Relaxed structures: AlAs/In0.8125Al0.0625Ga0.125As0.25P0.75 on In0.8125Al0.1875P(001)

Each layer is strained to the substrate's lattice, and an alloy is one quasirandom cell.

Bulk In0.8125Al0.0625Ga0.125As0.25P0.75, strained in its (001) plane (1 Al, 4 As, 2 Ga, 13 In and 12 P atoms), relaxed in r2SCAN+rVV10:
32
Lattice="8.2109 0 0 0 8.2109 0 0 0 11.7935" pbc="T T T"
In 4.186 8.124 0.741
In 8.128 8.172 0.697
In 8.169 4.147 0.763
In 4.138 4.185 0.804
P 2.05 4.125 2.228
As 2.042 8.2 2.192
P 6.151 4.216 2.343
P 6.168 8.1 2.318
In 6.142 2.043 3.701
In 2.078 2.082 3.742
In 2.065 6.138 3.749
Ga 6.15 6.167 3.716
P 8.101 6.142 5.063
P 4.215 6.232 5.146
P 8.195 2.082 5.173
P 4.133 1.973 5.26
In 4.147 4.138 6.641
In 8.165 4.154 6.633
Ga 4.155 8.174 6.553
In 8.172 8.178 6.556
As 2.15 8.187 7.974
P 2.044 4.121 8.065
As 6.069 8.103 8.104
P 6.162 4.217 8.183
In 6.179 2.082 9.543
In 2.026 2.068 9.55
In 2.066 6.137 9.584
Al 6.144 6.12 9.584
P 8.103 6.146 10.95
P 4.213 6.13 10.971
As 4.118 2.07 11.1
P 8.192 2.066 11.072

A superlattice of the two layers (25 Al, 29 As, 3 Ga, 20 In and 19 P atoms), relaxed in r2SCAN:
96
Lattice="8.2109 0 0 0 8.2109 0 0 0 34.2689" pbc="T T T"
Al 4.133 4.119 0.683
Al 8.181 4.115 0.694
Al 4.125 8.198 0.668
Al 8.19 8.202 0.684
As 2.055 4.126 2.033
As 2.056 8.192 2.031
As 6.153 0.004 2.075
As 6.154 4.104 2.091
Al 2.054 2.053 3.404
Al 2.053 6.159 3.435
Al 6.154 2.05 3.454
Al 6.156 6.163 3.451
As 0.011 2.053 4.81
As 4.092 2.053 4.814
As 0.003 6.16 4.82
As 4.101 6.16 4.823
Al 0.004 0.003 6.196
Al 4.1 0.002 6.197
Al 0.003 4.105 6.196
Al 4.1 4.105 6.197
As 2.052 0.001 7.578
As 6.157 0.002 7.573
As 2.052 4.107 7.581
As 6.157 4.105 7.575
Al 2.053 2.052 8.955
Al 6.157 2.053 8.956
Al 2.052 6.161 8.958
Al 6.157 6.16 8.957
As 0.001 2.051 10.332
As 4.103 2.051 10.336
As 0.002 6.162 10.338
As 4.102 6.163 10.341
Al 0.001 0.005 11.72
Al 4.102 0.004 11.726
Al 0.006 4.103 11.709
Al 4.098 4.103 11.713
As 2.048 0.011 13.114
As 6.161 0.004 13.1
As 2.05 4.097 13.106
As 6.159 4.104 13.072
Al 2.047 2.057 14.517
Al 6.161 2.069 14.469
Al 6.163 6.146 14.458
Al 2.047 6.156 14.477
As 4.13 2.067 15.845
As 4.113 6.147 15.806
As 8.202 6.136 15.829
As 8.183 2.077 15.866
In 4.171 8.193 17.413
In 8.143 8.193 17.423
In 4.125 4.126 17.455
In 8.188 4.126 17.505
As 2.056 0.02 18.91
P 2.076 4.094 18.944
P 6.129 4.206 19.022
P 6.152 8.111 19.001
In 6.139 2.044 20.405
In 2.081 6.137 20.431
Ga 6.138 6.166 20.396
In 2.083 2.082 20.489
P 8.103 6.139 21.74
P 8.185 2.082 21.89
P 4.218 6.231 21.85
P 4.145 1.973 21.985
In 8.164 4.163 23.337
Ga 4.16 8.169 23.264
In 8.169 8.167 23.258
In 4.15 4.142 23.357
As 2.15 8.183 24.68
P 2.044 4.121 24.776
As 6.07 8.097 24.815
P 6.165 4.219 24.897
In 2.031 2.063 26.262
In 6.178 2.079 26.254
In 2.072 6.137 26.297
Al 6.143 6.12 26.299
P 4.218 6.129 27.694
P 8.104 6.154 27.653
As 4.121 2.067 27.826
P 8.193 2.055 27.779
In 8.169 4.149 29.242
In 8.128 8.167 29.211
In 4.145 4.187 29.329
In 4.192 8.119 29.266
P 2.029 4.139 30.719
As 2.039 8.182 30.711
P 6.182 4.219 30.85
P 6.176 8.094 30.849
In 2.049 2.093 32.216
In 6.164 2.052 32.215
Ga 6.173 6.155 32.25
In 2.036 6.123 32.28
P 4.211 6.151 33.65
P 4.108 2.061 33.717
P 8.209 2.058 33.729
P 8.102 6.153 33.679
